Relaxed surfaces of RuIr2Zn9 (I4/mmm)

Miller indices refer to the conventional cell with roughly a = 3.8 Å, c = 45.4 Å. A slab's termination, or an adsorbate's site, needn't be the most stable one. Unless it was free, the lattice is the bulk crystal's, which may come from another functional.

A (1 1 12) slab with CH3 added as an adsorbate (1 C, 3 H, 16 Ir, 8 Ru and 72 Zn atoms), relaxed in r2SCAN with the first 48 atoms held:
100
Lattice="5.3371 0 0 2.6686 27.8427 0 0 0 21.09" pbc="T T F"
Zn 1.35 8.456 5.841
Zn 3.987 8.456 5.841
Zn 5.337 15.381 5.822
Zn 4.024 17.703 5.803
Zn 6.651 17.703 5.803
Zn 2.669 1.612 5.933
Zn 2.669 6.137 5.88
Zn 5.337 10.865 5.862
Zn 1.419 13.113 5.937
Zn 3.918 13.113 5.937
Zn 2.669 20.122 5.869
Zn 2.669 24.663 5.901
Zn 3.982 27.008 5.895
Zn 6.692 27.008 5.895
Zn 1.246 3.848 5.992
Zn 4.092 3.848 5.992
Zn 4.09 22.363 5.997
Zn 6.584 22.363 5.997
Ru 5.337 1.459 6.23
Ir 2.669 10.74 6.201
Ir 5.337 19.976 6.18
Ir 5.337 6.227 6.314
Ir 2.669 15.481 6.271
Ru 5.337 24.736 6.291
Ir 5.337 9.305 8.037
Ir 2.669 18.535 7.984
Ir 5.337 14.014 8.123
Ru 5.337 27.811 8.089
Zn 1.356 2.334 8.243
Zn 3.981 2.334 8.243
Ir 2.669 4.777 8.168
Zn 1.307 11.624 8.22
Zn 4.03 11.624 8.22
Zn 2.669 13.805 8.24
Zn 4.025 16.295 8.227
Zn 6.649 16.295 8.227
Zn 3.976 20.877 8.211
Zn 6.698 20.877 8.211
Ru 2.669 23.285 8.227
Zn 3.981 25.555 8.214
Zn 6.693 25.555 8.214
Zn 5.337 0.011 8.26
Zn 5.337 4.522 8.277
Zn 1.353 7.045 8.267
Zn 3.984 7.045 8.267
Zn 2.669 9.289 8.27
Zn 5.337 18.557 8.269
Zn 5.337 23.125 8.26
Zn 2.67 3.153 10.319
Zn 5.339 7.897 10.348
Zn 5.34 12.415 10.318
Zn 4.025 14.662 10.327
Zn 6.653 14.661 10.327
Zn 2.671 17.176 10.315
Zn 4.027 19.368 10.344
Zn 6.65 19.369 10.344
Zn 2.668 21.69 10.328
Zn 1.314 0.831 10.353
Zn 4.025 0.831 10.353
Zn 1.356 5.405 10.361
Zn 3.983 5.405 10.362
Zn 1.362 10.079 10.366
Zn 3.98 10.08 10.365
Ir 5.341 16.934 10.413
Zn 3.987 23.997 10.377
Zn 6.686 23.996 10.376
Ru 2.668 26.257 10.39
Zn 5.337 26.394 10.352
Ir 2.67 7.692 10.454
Ir 2.672 12.398 10.542
Ru 5.336 21.759 10.497
Ir 5.339 3.151 10.606
Ir 5.34 6.226 12.32
Ir 2.67 15.476 12.283
Ir 2.671 1.706 12.404
Ir 5.338 10.962 12.387
Ru 2.669 20.229 12.357
Ru 5.336 24.779 12.391
Zn 4.058 27.208 12.544
Zn 6.621 27.21 12.542
Zn 3.919 17.841 12.604
Zn 6.76 17.843 12.605
Zn 5.337 20.073 12.648
Zn 2.665 24.807 12.635
Zn 5.34 1.6 12.74
Zn 1.252 8.591 12.654
Zn 4.088 8.59 12.65
Zn 2.67 10.838 12.713
Zn 1.323 13.248 12.748
Zn 4.018 13.25 12.749
Zn 5.34 15.567 12.713
Zn 3.99 22.501 12.706
Zn 6.683 22.499 12.705
Zn 1.357 4.002 12.776
Zn 3.985 4.003 12.775
Zn 2.669 6.326 12.763
C 5.32 25.717 14.423
H 4.451 26.289 14.763
H 6.193 26.277 14.771
H 5.309 24.77 14.966

A (1 1 12) slab (16 Ir, 8 Ru and 72 Zn atoms), relaxed in HSE06+D4 with the first 48 atoms held:
96
Lattice="5.3371 0 0 2.6686 27.8427 0 0 0 21.09" pbc="T T F"
Zn 1.35 8.456 5.841
Zn 3.987 8.456 5.841
Zn 5.337 15.381 5.822
Zn 4.024 17.703 5.803
Zn 6.651 17.703 5.803
Zn 2.669 1.612 5.933
Zn 2.669 6.137 5.88
Zn 5.337 10.865 5.862
Zn 1.419 13.113 5.937
Zn 3.918 13.113 5.937
Zn 2.669 20.122 5.869
Zn 2.669 24.663 5.901
Zn 3.982 27.008 5.895
Zn 6.692 27.008 5.895
Zn 1.246 3.848 5.992
Zn 4.092 3.848 5.992
Zn 4.09 22.363 5.997
Zn 6.584 22.363 5.997
Ru 5.337 1.459 6.23
Ir 2.669 10.74 6.201
Ir 5.337 19.976 6.18
Ir 5.337 6.227 6.314
Ir 2.669 15.481 6.271
Ru 5.337 24.736 6.291
Ir 5.337 9.305 8.037
Ir 2.669 18.535 7.984
Ir 5.337 14.014 8.123
Ru 5.337 27.811 8.089
Zn 1.356 2.334 8.243
Zn 3.981 2.334 8.243
Ir 2.669 4.777 8.168
Zn 1.307 11.624 8.22
Zn 4.03 11.624 8.22
Zn 2.669 13.805 8.24
Zn 4.025 16.295 8.227
Zn 6.649 16.295 8.227
Zn 3.976 20.877 8.211
Zn 6.698 20.877 8.211
Ru 2.669 23.285 8.227
Zn 3.981 25.555 8.214
Zn 6.693 25.555 8.214
Zn 5.337 0.011 8.26
Zn 5.337 4.522 8.277
Zn 1.353 7.045 8.267
Zn 3.984 7.045 8.267
Zn 2.669 9.289 8.27
Zn 5.337 18.557 8.269
Zn 5.337 23.125 8.26
Zn 2.669 3.158 10.314
Zn 1.353 5.4 10.343
Zn 3.984 5.4 10.343
Zn 5.337 7.9 10.322
Zn 5.337 12.402 10.306
Zn 4.023 14.644 10.303
Zn 6.651 14.644 10.303
Zn 2.669 17.156 10.286
Zn 4.019 19.351 10.331
Zn 6.655 19.351 10.331
Zn 2.669 21.686 10.32
Ru 2.669 26.261 10.341
Zn 5.337 26.429 10.324
Zn 1.306 0.838 10.375
Zn 4.031 0.838 10.375
Ir 2.669 7.67 10.438
Zn 1.361 10.074 10.35
Zn 3.976 10.074 10.35
Ir 5.337 16.907 10.399
Zn 3.982 23.996 10.368
Zn 6.693 23.996 10.368
Ir 2.669 12.399 10.544
Ru 5.337 21.742 10.482
Ir 5.337 3.158 10.604
Ir 2.669 15.454 12.239
Ir 5.337 6.22 12.276
Ru 2.669 20.243 12.331
Ru 5.337 24.815 12.271
Ir 2.669 1.733 12.385
Ir 5.337 10.947 12.358
Zn 1.243 8.58 12.621
Zn 4.094 8.58 12.621
Zn 3.904 17.832 12.572
Zn 6.77 17.832 12.572
Zn 5.337 20.084 12.626
Zn 4.094 27.196 12.585
Zn 6.581 27.196 12.585
Zn 5.337 1.608 12.723
Zn 2.669 6.328 12.747
Zn 2.669 10.829 12.689
Zn 1.327 13.231 12.742
Zn 4.01 13.231 12.742
Zn 5.337 15.556 12.695
Zn 3.988 22.531 12.681
Zn 6.687 22.531 12.681
Zn 2.669 24.899 12.671
Zn 1.346 4.011 12.785
Zn 3.992 4.011 12.785

A (1 1 12) slab with C added as an adsorbate (1 C, 16 Ir, 8 Ru and 72 Zn atoms), relaxed in HSE06+D4 with the first 48 atoms held:
97
Lattice="5.3371 0 0 2.6686 27.8427 0 0 0 21.09" pbc="T T F"
Zn 1.35 8.456 5.841
Zn 3.987 8.456 5.841
Zn 5.337 15.381 5.822
Zn 4.024 17.703 5.803
Zn 6.651 17.703 5.803
Zn 2.669 1.612 5.933
Zn 2.669 6.137 5.88
Zn 5.337 10.865 5.862
Zn 1.419 13.113 5.937
Zn 3.918 13.113 5.937
Zn 2.669 20.122 5.869
Zn 2.669 24.663 5.901
Zn 3.982 27.008 5.895
Zn 6.692 27.008 5.895
Zn 1.246 3.848 5.992
Zn 4.092 3.848 5.992
Zn 4.09 22.363 5.997
Zn 6.584 22.363 5.997
Ru 5.337 1.459 6.23
Ir 2.669 10.74 6.201
Ir 5.337 19.976 6.18
Ir 5.337 6.227 6.314
Ir 2.669 15.481 6.271
Ru 5.337 24.736 6.291
Ir 5.337 9.305 8.037
Ir 2.669 18.535 7.984
Ir 5.337 14.014 8.123
Ru 5.337 27.811 8.089
Zn 1.356 2.334 8.243
Zn 3.981 2.334 8.243
Ir 2.669 4.777 8.168
Zn 1.307 11.624 8.22
Zn 4.03 11.624 8.22
Zn 2.669 13.805 8.24
Zn 4.025 16.295 8.227
Zn 6.649 16.295 8.227
Zn 3.976 20.877 8.211
Zn 6.698 20.877 8.211
Ru 2.669 23.285 8.227
Zn 3.981 25.555 8.214
Zn 6.693 25.555 8.214
Zn 5.337 0.011 8.26
Zn 5.337 4.522 8.277
Zn 1.353 7.045 8.267
Zn 3.984 7.045 8.267
Zn 2.669 9.289 8.27
Zn 5.337 18.557 8.269
Zn 5.337 23.125 8.26
Zn 2.668 3.167 10.313
Zn 1.354 5.405 10.341
Zn 3.984 5.403 10.34
Zn 5.338 7.897 10.324
Zn 1.371 10.063 10.344
Zn 3.984 10.065 10.345
Zn 5.354 12.382 10.31
Zn 4.06 14.627 10.273
Zn 6.656 14.642 10.282
Zn 2.681 17.133 10.296
Zn 2.537 21.734 10.279
Ru 2.629 26.285 10.336
Zn 5.303 26.455 10.314
Zn 1.286 0.854 10.375
Zn 4.014 0.855 10.378
Ir 2.669 7.668 10.437
Ir 5.331 16.942 10.447
Zn 3.937 19.362 10.369
Zn 6.564 19.354 10.389
Zn 3.916 24.021 10.358
Zn 6.621 24.002 10.386
Ir 2.685 12.396 10.548
Ru 5.194 21.754 10.525
Ir 5.339 3.168 10.603
Ir 2.728 15.332 12.225
Ir 5.336 6.21 12.277
Ru 5.222 24.874 12.271
Ir 2.634 1.753 12.389
Ir 5.354 10.904 12.358
Ru 2.436 20.401 12.43
Zn 1.253 8.556 12.626
Zn 4.103 8.553 12.627
Zn 6.859 17.741 12.588
Zn 4.03 27.233 12.586
Zn 6.513 27.236 12.594
Zn 5.298 1.629 12.725
Zn 2.667 6.322 12.747
Zn 2.688 10.776 12.684
Zn 5.489 15.39 12.694
Zn 5.248 20.194 12.722
Zn 3.817 22.663 12.677
Zn 2.556 24.988 12.684
Zn 1.333 4.021 12.796
Zn 3.98 4.017 12.785
Zn 1.378 13.122 12.757
Zn 4.057 13.154 12.755
Zn 4.083 17.419 12.765
Zn 6.504 22.674 12.801
C 3.402 19.22 13.259

A (1 1 12) slab with CH3 added as an adsorbate (1 C, 3 H, 16 Ir, 8 Ru and 72 Zn atoms), relaxed in HSE06+D4 with the first 48 atoms held:
100
Lattice="5.3371 0 0 2.6686 27.8427 0 0 0 21.09" pbc="T T F"
Zn 1.35 8.456 5.841
Zn 3.987 8.456 5.841
Zn 5.337 15.381 5.822
Zn 4.024 17.703 5.803
Zn 6.651 17.703 5.803
Zn 2.669 1.612 5.933
Zn 2.669 6.137 5.88
Zn 5.337 10.865 5.862
Zn 1.419 13.113 5.937
Zn 3.918 13.113 5.937
Zn 2.669 20.122 5.869
Zn 2.669 24.663 5.901
Zn 3.982 27.008 5.895
Zn 6.692 27.008 5.895
Zn 1.246 3.848 5.992
Zn 4.092 3.848 5.992
Zn 4.09 22.363 5.997
Zn 6.584 22.363 5.997
Ru 5.337 1.459 6.23
Ir 2.669 10.74 6.201
Ir 5.337 19.976 6.18
Ir 5.337 6.227 6.314
Ir 2.669 15.481 6.271
Ru 5.337 24.736 6.291
Ir 5.337 9.305 8.037
Ir 2.669 18.535 7.984
Ir 5.337 14.014 8.123
Ru 5.337 27.811 8.089
Zn 1.356 2.334 8.243
Zn 3.981 2.334 8.243
Ir 2.669 4.777 8.168
Zn 1.307 11.624 8.22
Zn 4.03 11.624 8.22
Zn 2.669 13.805 8.24
Zn 4.025 16.295 8.227
Zn 6.649 16.295 8.227
Zn 3.976 20.877 8.211
Zn 6.698 20.877 8.211
Ru 2.669 23.285 8.227
Zn 3.981 25.555 8.214
Zn 6.693 25.555 8.214
Zn 5.337 0.011 8.26
Zn 5.337 4.522 8.277
Zn 1.353 7.045 8.267
Zn 3.984 7.045 8.267
Zn 2.669 9.289 8.27
Zn 5.337 18.557 8.269
Zn 5.337 23.125 8.26
Zn 4.027 0.84 10.349
Zn 2.672 3.158 10.312
Zn 1.353 5.392 10.341
Zn 3.988 5.393 10.343
Zn 5.337 7.895 10.322
Zn 1.362 10.07 10.349
Zn 3.978 10.07 10.349
Zn 5.34 12.402 10.305
Zn 4.026 14.645 10.304
Zn 6.653 14.645 10.304
Zn 2.669 17.156 10.285
Zn 4.021 19.354 10.33
Zn 6.652 19.354 10.329
Zn 2.668 21.687 10.321
Zn 5.336 26.409 10.34
Zn 1.312 0.838 10.355
Ir 2.668 7.665 10.442
Ir 5.338 16.91 10.398
Zn 3.985 23.996 10.364
Zn 6.686 23.996 10.364
Ru 2.668 26.25 10.372
Ir 2.673 12.396 10.539
Ru 5.337 21.765 10.48
Ir 5.341 3.14 10.607
Ir 2.672 15.454 12.24
Ir 5.343 6.214 12.276
Ru 2.665 20.239 12.328
Ru 5.332 24.786 12.344
Ir 2.675 1.701 12.375
Ir 5.337 10.944 12.357
Zn 4.068 27.205 12.549
Zn 6.617 27.213 12.539
Zn 1.244 8.576 12.621
Zn 4.097 8.573 12.616
Zn 3.906 17.828 12.57
Zn 6.77 17.828 12.572
Zn 5.335 20.076 12.625
Zn 2.661 24.831 12.627
Zn 5.344 1.605 12.741
Zn 2.672 6.316 12.745
Zn 2.67 10.829 12.686
Zn 1.33 13.228 12.735
Zn 4.013 13.231 12.737
Zn 5.339 15.553 12.693
Zn 3.994 22.507 12.706
Zn 6.673 22.509 12.706
Zn 1.354 3.999 12.773
Zn 3.994 4 12.773
C 5.303 25.761 14.35
H 6.181 26.309 14.711
H 4.45 26.36 14.695
H 5.265 24.827 14.914

A (1 1 12) slab with CH3 added as an adsorbate (1 C, 3 H, 16 Ir, 8 Ru and 72 Zn atoms), relaxed in HSE06+D4 with the first 48 atoms held:
100
Lattice="5.3371 0 0 2.6686 27.8427 0 0 0 21.09" pbc="T T F"
Zn 1.35 8.456 5.841
Zn 3.987 8.456 5.841
Zn 5.337 15.381 5.822
Zn 4.024 17.703 5.803
Zn 6.651 17.703 5.803
Zn 2.669 1.612 5.933
Zn 2.669 6.137 5.88
Zn 5.337 10.865 5.862
Zn 1.419 13.113 5.937
Zn 3.918 13.113 5.937
Zn 2.669 20.122 5.869
Zn 2.669 24.663 5.901
Zn 3.982 27.008 5.895
Zn 6.692 27.008 5.895
Zn 1.246 3.848 5.992
Zn 4.092 3.848 5.992
Zn 4.09 22.363 5.997
Zn 6.584 22.363 5.997
Ru 5.337 1.459 6.23
Ir 2.669 10.74 6.201
Ir 5.337 19.976 6.18
Ir 5.337 6.227 6.314
Ir 2.669 15.481 6.271
Ru 5.337 24.736 6.291
Ir 5.337 9.305 8.037
Ir 2.669 18.535 7.984
Ir 5.337 14.014 8.123
Ru 5.337 27.811 8.089
Zn 1.356 2.334 8.243
Zn 3.981 2.334 8.243
Ir 2.669 4.777 8.168
Zn 1.307 11.624 8.22
Zn 4.03 11.624 8.22
Zn 2.669 13.805 8.24
Zn 4.025 16.295 8.227
Zn 6.649 16.295 8.227
Zn 3.976 20.877 8.211
Zn 6.698 20.877 8.211
Ru 2.669 23.285 8.227
Zn 3.981 25.555 8.214
Zn 6.693 25.555 8.214
Zn 5.337 0.011 8.26
Zn 5.337 4.522 8.277
Zn 1.353 7.045 8.267
Zn 3.984 7.045 8.267
Zn 2.669 9.289 8.27
Zn 5.337 18.557 8.269
Zn 5.337 23.125 8.26
Zn 2.667 3.134 10.341
Zn 1.356 5.398 10.34
Zn 3.979 5.399 10.341
Zn 5.336 7.906 10.318
Zn 5.338 12.408 10.305
Zn 4.025 14.647 10.304
Zn 6.653 14.648 10.304
Zn 2.669 17.161 10.286
Zn 4.02 19.354 10.332
Zn 6.655 19.354 10.332
Zn 2.669 21.688 10.321
Zn 5.335 26.427 10.301
Zn 1.326 0.859 10.407
Zn 4.01 0.859 10.405
Ir 2.668 7.676 10.438
Zn 1.362 10.08 10.351
Zn 3.975 10.081 10.351
Ir 5.338 16.91 10.395
Zn 3.977 23.995 10.362
Zn 6.697 23.994 10.361
Ru 2.665 26.276 10.357
Ir 2.669 12.403 10.546
Ru 5.338 21.742 10.481
Ir 5.334 3.165 10.616
Ir 2.672 15.461 12.238
Ir 5.337 6.238 12.276
Ru 2.667 20.247 12.331
Ru 5.338 24.818 12.252
Ir 5.338 10.954 12.359
Ir 2.672 1.776 12.569
Zn 1.244 8.597 12.623
Zn 4.094 8.595 12.619
Zn 3.906 17.837 12.574
Zn 6.771 17.836 12.575
Zn 5.337 20.085 12.628
Zn 4.098 27.165 12.565
Zn 6.579 27.167 12.565
Zn 5.341 1.606 12.697
Zn 2.666 6.349 12.742
Zn 2.668 10.842 12.696
Zn 1.328 13.239 12.741
Zn 4.013 13.24 12.743
Zn 5.34 15.565 12.695
Zn 3.991 22.532 12.686
Zn 6.682 22.531 12.687
Zn 2.668 24.873 12.695
Zn 1.339 4.042 12.761
Zn 3.999 4.044 12.763
C 2.673 1.857 14.721
H 2.666 0.832 15.09
H 3.553 2.35 15.135
H 1.802 2.363 15.136
